Relaxed surfaces of AlCu3 (Fm-3m)

Miller indices refer to the conventional cell with roughly a = 5.8 Å. A slab's termination, or an adsorbate's site, needn't be the most stable one. Unless it was free, the lattice is the bulk crystal's, which may come from another functional.

A (110) slab (7 Al and 21 Cu atoms), relaxed in r2SCAN:
28
Lattice="4.0882 0 0 0 5.7816 0 0 0 26.4046" pbc="T T F"
Al 0 0 6.964
Cu 2.044 1.393 7.12
Cu 2.044 4.389 7.12
Cu 0 2.891 7.151
Cu 0 1.397 9.102
Al 2.044 2.891 9.089
Cu 0 4.385 9.102
Cu 2.044 0 9.201
Cu 0 2.891 11.118
Al 0 0 11.169
Cu 2.044 1.467 11.173
Cu 2.044 4.314 11.173
Cu 2.044 0 13.202
Cu 0 1.464 13.202
Al 2.044 2.891 13.202
Cu 0 4.318 13.202
Al 0 0 15.235
Cu 2.044 1.467 15.231
Cu 2.044 4.314 15.231
Cu 0 2.891 15.287
Cu 2.044 0 17.203
Cu 0 1.397 17.302
Al 2.044 2.891 17.315
Cu 0 4.385 17.302
Cu 2.044 1.393 19.285
Cu 0 2.891 19.253
Cu 2.044 4.389 19.285
Al 0 0 19.441

A (211) slab (9 Al and 27 Cu atoms), relaxed in r2SCAN:
36
Lattice="4.0882 0 0 0 10.014 0 0 0 23.5813" pbc="T T F"
Cu 2.044 2.316 7.315
Cu 2.044 4.811 7.336
Cu 2.044 7.354 7.346
Al 2.044 9.841 7.285
Cu 0 3.592 8.017
Al 0 6.111 7.968
Cu 0 1.119 8.071
Cu 0 8.628 8.053
Cu 2.044 1.011 9.513
Al 2.044 3.503 9.468
Cu 2.044 6.042 9.497
Cu 2.044 8.536 9.523
Cu 0 2.438 10.542
Cu 0 4.947 10.531
Cu 0 7.424 10.479
Al 0 9.944 10.534
Cu 2.044 1.669 11.791
Cu 2.044 4.162 11.769
Al 2.044 6.676 11.791
Cu 2.044 9.19 11.812
Cu 0 0.9 13.04
Al 0 3.408 13.047
Cu 0 5.928 13.102
Cu 0 8.405 13.05
Cu 2.044 2.327 14.068
Cu 2.044 4.816 14.058
Cu 2.044 7.31 14.085
Al 2.044 9.849 14.113
Cu 0 2.219 15.51
Cu 0 4.724 15.528
Al 0 7.241 15.613
Cu 0 9.761 15.565
Cu 2.044 5.998 16.236
Cu 2.044 8.541 16.246
Cu 2.044 1.022 16.266
Al 2.044 3.511 16.296

A (331) slab (16 Al and 48 Cu atoms), relaxed in r2SCAN with the first 22 atoms held:
64
Lattice="8.1764 0 0 2.0441 8.91 0 0 0 24.7511" pbc="T T F"
Cu 2.044 5.158 10.718
Cu 6.132 5.158 10.718
Cu 4.088 3.752 11.049
Cu 8.176 3.752 11.049
Cu 2.044 2.345 11.381
Cu 6.132 2.345 11.381
Al 4.088 0.938 11.712
Al 8.176 0.938 11.712
Cu 4.088 8.441 12.044
Cu 8.176 8.441 12.044
Cu 2.044 7.034 12.376
Cu 6.132 7.034 12.376
Cu 4.088 5.627 12.707
Cu 8.176 5.627 12.707
Al 2.044 4.221 13.039
Al 6.132 4.221 13.039
Cu 4.088 2.814 13.37
Cu 8.176 2.814 13.37
Cu 2.044 1.407 13.702
Cu 6.132 1.407 13.702
Cu 0 0 14.034
Cu 4.088 0 14.034
Cu 4.095 2.642 7.349
Cu 2.036 1.24 7.573
Cu 6.154 1.238 7.569
Al 6.136 8.819 7.598
Al 2.053 8.747 7.778
Cu 4.117 7.493 8.083
Cu 8.159 7.509 8.084
Cu 2.033 6.146 8.451
Cu 6.154 6.141 8.455
Cu 4.093 4.804 8.655
Cu 8.182 4.723 8.765
Al 2.097 3.366 8.931
Al 6.088 3.362 8.927
Cu 8.18 1.998 9.144
Cu 4.09 1.774 9.49
Cu 1.963 0.467 9.82
Cu 6.217 0.471 9.822
Cu 6.132 8.047 10.035
Cu 2.046 7.944 10.143
Al 4.108 6.568 10.375
Al 8.158 6.578 10.369
Al 4.068 7.501 14.377
Al 8.195 7.491 14.382
Cu 6.13 6.125 14.608
Cu 2.044 6.021 14.716
Cu 4.169 4.692 14.931
Cu 8.092 4.687 14.929
Cu 2.042 3.384 15.261
Cu 6.128 3.161 15.607
Al 4.035 1.792 15.821
Al 8.22 1.796 15.824
Cu 6.127 0.435 15.986
Cu 2.039 0.354 16.096
Cu 2.022 7.927 16.297
Cu 6.143 7.923 16.3
Cu 4.059 6.576 16.668
Cu 8.194 6.56 16.667
Al 6.124 5.322 16.973
Cu 4.097 3.918 17.178
Cu 8.155 3.92 17.182
Al 2.04 5.249 17.153
Cu 2.037 2.516 17.402

A (111) slab (10 Al and 30 Cu atoms), relaxed in r2SCAN with the first 18 atoms held:
40
Lattice="4.0882 0 0 0 7.081 0 0 0 30.83" pbc="T T F"
Al 0 2.36 12.077
Al 2.044 5.901 12.077
Cu 2.044 1.18 12.912
Cu 0 4.721 12.912
Cu 0 0 13.746
Cu 2.044 3.54 13.746
Cu 0 2.36 14.581
Cu 2.044 5.901 14.581
Al 2.044 1.18 15.415
Al 0 4.721 15.415
Cu 0 0 16.25
Cu 2.044 3.54 16.25
Cu 0 2.36 17.084
Cu 2.044 5.901 17.084
Cu 2.044 1.18 17.919
Cu 0 4.721 17.919
Al 0 0 18.753
Al 2.044 3.54 18.753
Cu 0 2.187 7.373
Cu 2.044 0.911 7.86
Cu 0 4.621 8.115
Al 2.044 3.312 8.464
Al 0 7.048 8.781
Cu 2.044 5.733 9.31
Cu 0 2.414 9.719
Cu 2.044 1.078 10.374
Cu 0 4.807 10.504
Cu 2.044 3.511 11.112
Cu 0 0.031 11.291
Cu 0 2.329 19.539
Cu 2.044 5.93 19.718
Cu 0 4.634 20.326
Cu 2.044 1.282 20.456
Cu 0 7.028 21.111
Cu 2.044 3.709 21.52
Al 0 2.394 22.049
Al 2.044 6.13 22.366
Cu 0 4.821 22.715
Cu 2.044 1.45 22.97
Cu 0 0.173 23.457
